Relaxed structures from a DFT study of the aqueous cleavage of the Si-O bond of Si(OSiH3)2(CH3)-OSiH3 (a cluster model of a low-k organosilicate) by water; 3 further explicit waters

They can include metastable forms and fragments. Learned potentials proposed many of the starting structures.

The reactants' complex (1 C, 20 H, 7 O and 4 Si atoms, singlet), relaxed in B3LYP-D4 in a continuum of water:
32
pbc="F F F"
C -1.866 0.779 -1.16
Si -0.604 0.968 0.154
O -0.858 -0.093 1.389
Si -1.023 0.012 3.039
O 0.893 0.669 -0.456
Si 2.469 0.819 0.048
O -0.611 2.45 0.832
Si -0.154 4.029 0.899
O -0.486 -2.809 0.458
O -1.343 -2.851 -2.153
O 0.912 -1.307 -2.643
O 2.085 -2.773 -0.599
H -2.87 0.985 -0.757
H -1.856 -0.244 -1.565
H -1.669 1.482 -1.984
H -1.166 -1.371 3.543
H -2.226 0.807 3.375
H 0.179 0.65 3.626
H 2.733 2.236 0.396
H 3.335 0.396 -1.072
H 2.7 -0.033 1.238
H 0.73 4.225 2.071
H -1.367 4.866 1.04
H 0.571 4.399 -0.341
H -0.63 -1.909 0.807
H 0.462 -2.824 0.186
H -2.216 -2.44 -2.249
H -1.16 -2.85 -1.18
H 0.814 -0.529 -2.064
H 0.051 -1.782 -2.567
H 1.78 -2.314 -1.418
H 2.391 -3.644 -0.893

The products' complex (1 C, 20 H, 7 O and 4 Si atoms, singlet), relaxed in B3LYP-D4 in a continuum of water:
32
pbc="F F F"
C 0.612 -1.373 3.141
Si 0.023 -1.018 1.433
O -1.519 -1.516 1.238
Si -3.034 -1.205 0.678
O 0.091 0.585 1.113
Si 0.66 2.098 1.39
O -0.317 0.821 -2.374
Si -1.672 1.733 -2.119
O 0.892 -1.821 0.289
O -0.274 -1.819 -2.188
O 3.204 -0.694 -0.348
O 2.287 1.412 -1.793
H 1.664 -1.063 3.254
H 0.011 -0.825 3.884
H 0.546 -2.449 3.366
H -3.031 -1.153 -0.804
H -3.919 -2.303 1.132
H -3.524 0.087 1.215
H 0.274 2.964 0.254
H 0.066 2.635 2.639
H 2.137 2.077 1.524
H -2.144 1.648 -0.716
H -1.298 3.132 -2.429
H -2.775 1.296 -3.013
H 0.12 -1.925 -1.288
H 1.795 -1.444 0.07
H -0.362 -0.179 -2.315
H -1.159 -2.21 -2.127
H 3.648 -0.333 0.434
H 2.914 0.098 -0.873
H 2.742 1.51 -2.643
H 1.343 1.234 -2.024

An intermediate (1 C, 20 H, 7 O and 4 Si atoms, singlet), relaxed in B3LYP-D4 in a continuum of water:
32
pbc="F F F"
C 1.328 -0.311 1.862
Si -0.157 -0.136 0.729
O -1.294 1.087 0.978
Si -2.743 1.083 1.752
O -1.171 -1.264 1.692
Si -1.162 -2.217 3
O 0.69 0.936 -0.432
Si 0.206 2.37 -1.049
O 1.879 -0.278 -3.829
O -0.374 -1.225 -0.598
O -0.435 -0.861 -3.024
O 2.966 -0.049 -1.411
H 1.044 -0.033 2.891
H 2.188 0.306 1.566
H 1.657 -1.363 1.898
H -2.625 0.774 3.198
H -3.28 2.463 1.625
H -3.72 0.155 1.131
H -2.523 -2.783 3.208
H -0.213 -3.358 2.858
H -0.785 -1.484 4.241
H 1.221 2.772 -2.061
H -1.106 2.294 -1.744
H 0.14 3.455 -0.035
H 1.906 0.578 -4.284
H 0.51 -0.583 -3.384
H 2.153 0.344 -0.985
H -0.896 -2.003 -0.351
H -0.397 -0.985 -1.946
H -1.061 -0.145 -3.231
H 2.386 -0.148 -2.977
H 3.667 0.608 -1.286

An intermediate (1 C, 20 H, 7 O and 4 Si atoms, singlet), relaxed in B3LYP-D4 in a continuum of water:
32
pbc="F F F"
C -2.132 0.479 0.327
Si -0.486 -0.141 -0.312
O -0.529 -1.661 0.574
Si -1.339 -2.504 1.695
O -0.351 -0.977 -1.766
Si -0.237 -2.587 -2.088
O -0.087 1.365 -1.166
Si 0.571 1.543 -2.656
O 2.252 2.432 0.7
O 1.966 -1.166 2.634
O 0.987 0.187 0.635
O -0.152 3.633 0.304
H -2.475 1.399 -0.166
H -2.054 0.682 1.409
H -2.907 -0.295 0.204
H -0.625 -3.781 1.957
H -2.722 -2.835 1.254
H -1.446 -1.764 2.984
H -1.437 -3.343 -1.652
H -0.132 -2.704 -3.565
H 0.974 -3.199 -1.489
H 0.916 2.983 -2.804
H 1.821 0.759 -2.837
H -0.37 1.197 -3.752
H 2.641 2.575 1.577
H 1.488 3.059 0.639
H 2.117 -2.11 2.467
H 1.429 -1.138 3.442
H 1.498 1.072 0.626
H 1.292 -0.4 1.397
H -0.216 4.4 -0.284
H -0.255 2.841 -0.286
